Relaxed structures from a DFT study of atomic O adsorbed on Si-terminated tetragonal MoSi2(112) precovered with 16.9 Si per nm²

They can include metastable forms and reference structures, such as a clean host or a free molecule. Learned potentials proposed many of the starting structures, and made any amorphous part.

A slab (Mo24OSi81), relaxed in rev-vdW-DF2 with the first 48 atoms held:
106
Lattice="12.8556 0 0 -3.222 9.6417 0 0 0 25" pbc="T T F"
Si 3.178 3.18 6
Si 9.606 3.18 6
Si -0.039 6.394 6
Si 6.389 6.394 6
Si 3.172 9.608 6
Si 9.6 9.608 6
Si 5.609 2.397 6.673
Si 12.036 2.397 6.673
Si 2.392 5.611 6.673
Si 8.82 5.611 6.673
Si -0.825 8.825 6.673
Si 5.603 8.825 6.673
Mo 1.581 1.583 7.321
Mo 8.009 1.583 7.321
Mo 4.793 4.797 7.321
Mo 11.22 4.797 7.321
Mo 1.576 8.011 7.321
Mo 8.004 8.011 7.321
Si 3.982 0.769 7.968
Si 10.41 0.769 7.968
Si 0.765 3.983 7.968
Si 7.193 3.983 7.968
Si 3.977 7.197 7.968
Si 10.404 7.197 7.968
Si 3.196 3.199 8.641
Si 9.624 3.199 8.641
Si -0.02 6.413 8.641
Si 6.407 6.413 8.641
Si 3.191 9.627 8.641
Si 9.619 9.627 8.641
Mo 5.597 2.385 9.289
Mo 12.024 2.385 9.289
Mo 2.38 5.599 9.289
Mo 8.808 5.599 9.289
Mo -0.836 8.813 9.289
Mo 5.591 8.813 9.289
Si 1.57 1.571 9.937
Si 7.997 1.571 9.937
Si 4.781 4.785 9.937
Si 11.209 4.785 9.937
Si 1.564 7.999 9.937
Si 7.992 7.999 9.937
Si 4 0.787 10.609
Si 10.428 0.787 10.609
Si 0.784 4.001 10.609
Si 7.212 4.001 10.609
Si 3.995 7.215 10.609
Si 10.423 7.215 10.609
Mo 3.184 3.186 11.291
Mo 9.603 3.18 11.283
Mo -0.008 6.386 11.305
Mo 6.409 6.426 11.311
Mo 3.162 9.622 11.267
Mo 9.619 9.635 11.254
Si 5.575 2.408 11.888
Si 12.027 2.414 11.894
Si 2.379 5.606 11.924
Si -0.81 8.783 11.908
Si 5.595 8.821 11.924
Si 8.843 5.579 11.997
Si 1.629 7.972 12.536
Si 8.027 8.084 12.469
Si 1.587 1.594 12.563
Si 7.986 1.59 12.608
Si 4.788 4.829 12.632
Si 11.171 4.792 12.72
Mo 10.41 0.861 13.209
Mo 7.117 3.973 13.218
Mo -2.363 7.254 13.174
Mo 4.012 7.26 13.207
Mo 4.055 0.729 13.298
Mo 0.817 3.957 13.282
Si 3.222 3.141 13.846
Si 6.792 6.394 13.814
Si 3.171 9.546 13.78
Si 9.478 9.57 13.8
Si 9.46 3.193 13.855
Si 0.035 6.389 13.905
Si 2.904 5.366 14.539
Si -1.199 9.377 14.469
Si 5.958 2.144 14.629
Si 11.642 2.966 14.561
Si 5.409 9.433 14.612
Si 8.758 7.376 15.038
Si 1.056 8.366 15.099
Si 1.241 2.544 15.436
Si 6.026 4.636 15.494
Si 11.093 0.104 15.577
Si -1.721 6.562 15.632
Si 5.359 6.935 15.61
Si 3.452 1.598 15.776
Si 8.19 3.768 15.854
Si 0.527 4.904 15.982
Si 3.124 7.603 16.077
Si -0.899 8.612 16.659
Si 4.472 9.502 16.838
Si -0.252 1.32 16.921
Si 6.869 2.06 16.868
Si 9.871 5.022 16.913
Si 2.663 5.372 16.935
Si 4.723 3.27 16.979
Si 11.683 3.496 16.951
Si 6.58 8.377 17.055
Si 8.858 7.536 17.5
O 9.227 6.008 18.13
Si -2.504 9.271 18.356

A slab (Mo24OSi81), relaxed in rev-vdW-DF2 with the first 48 atoms held:
106
Lattice="12.8556 0 0 -3.222 9.6417 0 0 0 25" pbc="T T F"
Si 3.178 3.18 6
Si 9.606 3.18 6
Si -0.039 6.394 6
Si 6.389 6.394 6
Si 3.172 9.608 6
Si 9.6 9.608 6
Si 5.609 2.397 6.673
Si 12.036 2.397 6.673
Si 2.392 5.611 6.673
Si 8.82 5.611 6.673
Si -0.825 8.825 6.673
Si 5.603 8.825 6.673
Mo 1.581 1.583 7.321
Mo 8.009 1.583 7.321
Mo 4.793 4.797 7.321
Mo 11.22 4.797 7.321
Mo 1.576 8.011 7.321
Mo 8.004 8.011 7.321
Si 3.982 0.769 7.968
Si 10.41 0.769 7.968
Si 0.765 3.983 7.968
Si 7.193 3.983 7.968
Si 3.977 7.197 7.968
Si 10.404 7.197 7.968
Si 3.196 3.199 8.641
Si 9.624 3.199 8.641
Si -0.02 6.413 8.641
Si 6.407 6.413 8.641
Si 3.191 9.627 8.641
Si 9.619 9.627 8.641
Mo 5.597 2.385 9.289
Mo 12.024 2.385 9.289
Mo 2.38 5.599 9.289
Mo 8.808 5.599 9.289
Mo -0.836 8.813 9.289
Mo 5.591 8.813 9.289
Si 1.57 1.571 9.937
Si 7.997 1.571 9.937
Si 4.781 4.785 9.937
Si 11.209 4.785 9.937
Si 1.564 7.999 9.937
Si 7.992 7.999 9.937
Si 4 0.787 10.609
Si 10.428 0.787 10.609
Si 0.784 4.001 10.609
Si 7.212 4.001 10.609
Si 3.995 7.215 10.609
Si 10.423 7.215 10.609
Mo 3.177 3.202 11.303
Mo 9.606 3.185 11.279
Mo -0.023 6.384 11.275
Mo 6.42 6.42 11.318
Mo 3.176 9.627 11.254
Mo 9.632 9.633 11.315
Si 5.579 2.419 11.89
Si 12.017 2.399 11.911
Si 2.36 5.591 11.925
Si -0.831 8.799 11.924
Si 5.607 8.808 11.933
Si 8.831 5.587 12.011
Si 1.593 8.011 12.347
Si 1.638 1.587 12.532
Si 8.021 8.084 12.527
Si 8.02 1.592 12.587
Si 4.785 4.849 12.623
Si 11.133 4.774 12.749
Mo 4.074 0.712 13.225
Mo 10.404 0.817 13.221
Mo 7.113 3.973 13.224
Mo 3.927 7.278 13.184
Mo 0.782 3.941 13.299
Mo -2.322 7.27 13.275
Si 6.453 0.002 13.743
Si 0.017 6.339 13.843
Si 9.424 3.139 13.882
Si 3.179 3.247 13.857
Si 6.733 6.4 13.869
Si 9.621 9.617 13.907
Si 5.93 2.158 14.639
Si 11.606 2.941 14.572
Si 2.883 5.468 14.613
Si -0.76 8.992 14.64
Si 1.663 8 14.705
Si 5.363 9.255 14.677
Si 8.701 7.391 15.033
Si 1.082 1.949 15.122
Si 5.972 4.595 15.496
Si 5.048 6.807 15.549
Si 3.432 1.667 15.604
Si 7.756 9.611 15.6
Si -1.681 6.362 15.708
Si 8.144 3.722 15.893
Si 0.4 4.865 15.895
Si 6.836 1.957 16.865
Si 11.628 3.422 16.93
Si -0.873 8.302 16.906
Si 4.182 9.307 16.949
Si -0.375 1.196 16.966
Si 4.717 3.157 17.005
Si 2.514 5.431 16.954
Si 2.154 7.84 16.998
Si 6.333 8.202 17.004
Si 9.756 5.007 17.055
Si 8.691 7.189 17.431
O 0.655 8.282 17.651
Si -2.708 8.983 18.253

A slab (Mo24OSi81), relaxed in rev-vdW-DF2 with the first 48 atoms held:
106
Lattice="12.8556 0 0 -3.222 9.6417 0 0 0 25" pbc="T T F"
Si 3.178 3.18 6
Si 9.606 3.18 6
Si -0.039 6.394 6
Si 6.389 6.394 6
Si 3.172 9.608 6
Si 9.6 9.608 6
Si 5.609 2.397 6.673
Si 12.036 2.397 6.673
Si 2.392 5.611 6.673
Si 8.82 5.611 6.673
Si -0.825 8.825 6.673
Si 5.603 8.825 6.673
Mo 1.581 1.583 7.321
Mo 8.009 1.583 7.321
Mo 4.793 4.797 7.321
Mo 11.22 4.797 7.321
Mo 1.576 8.011 7.321
Mo 8.004 8.011 7.321
Si 3.982 0.769 7.968
Si 10.41 0.769 7.968
Si 0.765 3.983 7.968
Si 7.193 3.983 7.968
Si 3.977 7.197 7.968
Si 10.404 7.197 7.968
Si 3.196 3.199 8.641
Si 9.624 3.199 8.641
Si -0.02 6.413 8.641
Si 6.407 6.413 8.641
Si 3.191 9.627 8.641
Si 9.619 9.627 8.641
Mo 5.597 2.385 9.289
Mo 12.024 2.385 9.289
Mo 2.38 5.599 9.289
Mo 8.808 5.599 9.289
Mo -0.836 8.813 9.289
Mo 5.591 8.813 9.289
Si 1.57 1.571 9.937
Si 7.997 1.571 9.937
Si 4.781 4.785 9.937
Si 11.209 4.785 9.937
Si 1.564 7.999 9.937
Si 7.992 7.999 9.937
Si 4 0.787 10.609
Si 10.428 0.787 10.609
Si 0.784 4.001 10.609
Si 7.212 4.001 10.609
Si 3.995 7.215 10.609
Si 10.423 7.215 10.609
Mo 3.181 3.183 11.293
Mo 9.603 3.181 11.292
Mo -0.01 6.382 11.307
Mo 6.42 6.42 11.296
Mo 3.16 9.633 11.277
Mo 9.619 9.638 11.278
Si 5.577 2.415 11.884
Si 12.012 2.413 11.902
Si 2.382 5.596 11.913
Si -0.812 8.78 11.906
Si 5.593 8.82 11.927
Si 8.829 5.585 11.996
Si 1.613 1.599 12.516
Si 1.636 7.97 12.505
Si 8.014 8.076 12.483
Si 7.989 1.602 12.592
Si 4.779 4.823 12.615
Si 11.147 4.79 12.738
Mo 4.007 7.237 13.143
Mo 10.391 0.84 13.23
Mo 7.107 3.986 13.227
Mo -2.366 7.267 13.216
Mo 4.056 0.729 13.298
Mo 0.815 3.932 13.315
Si 6.705 6.43 13.805
Si 3.159 9.522 13.784
Si 9.456 9.567 13.822
Si 3.233 3.159 13.879
Si 9.424 3.174 13.889
Si 0.055 6.388 13.867
Si 2.874 5.396 14.538
Si -1.158 9.299 14.474
Si 5.963 2.155 14.614
Si 11.61 2.958 14.57
Si 5.337 9.432 14.667
Si 8.717 7.377 15.061
Si 1.143 8.321 15.07
Si 1.161 2.106 15.198
Si 6.015 4.703 15.491
Si 11.036 0.038 15.622
Si 5.174 7 15.58
Si -1.636 6.45 15.659
Si 3.459 1.554 15.797
Si 8.168 3.836 15.923
Si 0.414 4.874 15.889
Si 3.022 7.625 16.404
Si -0.832 8.528 16.644
Si 6.733 2.151 16.902
Si 4.559 3.405 16.91
Si 11.654 3.45 16.93
Si 2.54 5.329 16.928
Si -0.296 1.248 16.963
Si 6.395 8.428 17.026
Si 4.342 9.566 16.965
Si 9.844 5.091 17.053
Si 9.001 7.307 17.528
O 7.415 7.586 18.062
Si -2.449 9.138 18.298

A slab (Mo24OSi81), relaxed in rev-vdW-DF2 with the first 48 atoms held:
106
Lattice="12.8556 0 0 -3.222 9.6417 0 0 0 25" pbc="T T F"
Si 3.178 3.18 6
Si 9.606 3.18 6
Si -0.039 6.394 6
Si 6.389 6.394 6
Si 3.172 9.608 6
Si 9.6 9.608 6
Si 5.609 2.397 6.673
Si 12.036 2.397 6.673
Si 2.392 5.611 6.673
Si 8.82 5.611 6.673
Si -0.825 8.825 6.673
Si 5.603 8.825 6.673
Mo 1.581 1.583 7.321
Mo 8.009 1.583 7.321
Mo 4.793 4.797 7.321
Mo 11.22 4.797 7.321
Mo 1.576 8.011 7.321
Mo 8.004 8.011 7.321
Si 3.982 0.769 7.968
Si 10.41 0.769 7.968
Si 0.765 3.983 7.968
Si 7.193 3.983 7.968
Si 3.977 7.197 7.968
Si 10.404 7.197 7.968
Si 3.196 3.199 8.641
Si 9.624 3.199 8.641
Si -0.02 6.413 8.641
Si 6.407 6.413 8.641
Si 3.191 9.627 8.641
Si 9.619 9.627 8.641
Mo 5.597 2.385 9.289
Mo 12.024 2.385 9.289
Mo 2.38 5.599 9.289
Mo 8.808 5.599 9.289
Mo -0.836 8.813 9.289
Mo 5.591 8.813 9.289
Si 1.57 1.571 9.937
Si 7.997 1.571 9.937
Si 4.781 4.785 9.937
Si 11.209 4.785 9.937
Si 1.564 7.999 9.937
Si 7.992 7.999 9.937
Si 4 0.787 10.609
Si 10.428 0.787 10.609
Si 0.784 4.001 10.609
Si 7.212 4.001 10.609
Si 3.995 7.215 10.609
Si 10.423 7.215 10.609
Mo 3.185 3.186 11.292
Mo 9.602 3.181 11.282
Mo -0.007 6.389 11.302
Mo 6.407 6.427 11.308
Mo 3.163 9.623 11.273
Mo 9.621 9.631 11.257
Si 5.577 2.41 11.889
Si 12.026 2.417 11.889
Si 2.38 5.608 11.923
Si -0.81 8.781 11.908
Si 5.595 8.823 11.922
Si 8.84 5.577 11.993
Si 1.627 7.973 12.537
Si 8.021 8.084 12.471
Si 1.59 1.596 12.554
Si 7.995 1.592 12.615
Si 4.787 4.827 12.63
Si 11.162 4.783 12.732
Mo 10.417 0.858 13.198
Mo 7.118 3.977 13.213
Mo -2.364 7.247 13.188
Mo 4.012 7.261 13.215
Mo 4.053 0.735 13.304
Mo 0.816 3.956 13.273
Si 3.212 3.139 13.848
Si 6.762 6.402 13.805
Si 3.179 9.556 13.781
Si 9.479 9.579 13.804
Si 9.452 3.194 13.874
Si 0.042 6.384 13.886
Si 11.644 2.916 14.539
Si 2.895 5.363 14.542
Si -1.196 9.36 14.459
Si 5.963 2.148 14.647
Si 5.414 9.473 14.629
Si 8.751 7.358 15.002
Si 1.054 8.358 15.081
Si 1.204 2.515 15.43
Si 6.01 4.623 15.475
Si 11.091 0.064 15.582
Si 5.321 6.904 15.602
Si -1.684 6.523 15.654
Si 3.434 1.585 15.782
Si 8.195 3.819 15.887
Si 0.501 4.893 15.971
Si 3.095 7.606 16.092
Si -0.872 8.608 16.642
Si 4.381 9.55 16.808
Si -0.281 1.289 16.945
Si 6.84 2.113 16.901
Si 11.635 3.482 16.915
Si 2.63 5.369 16.937
Si 4.676 3.295 16.96
Si 9.827 5.109 17.014
Si 6.718 8.196 17.019
Si 8.92 7.322 17.453
O 5.568 9.05 17.918
Si -2.526 9.145 18.306
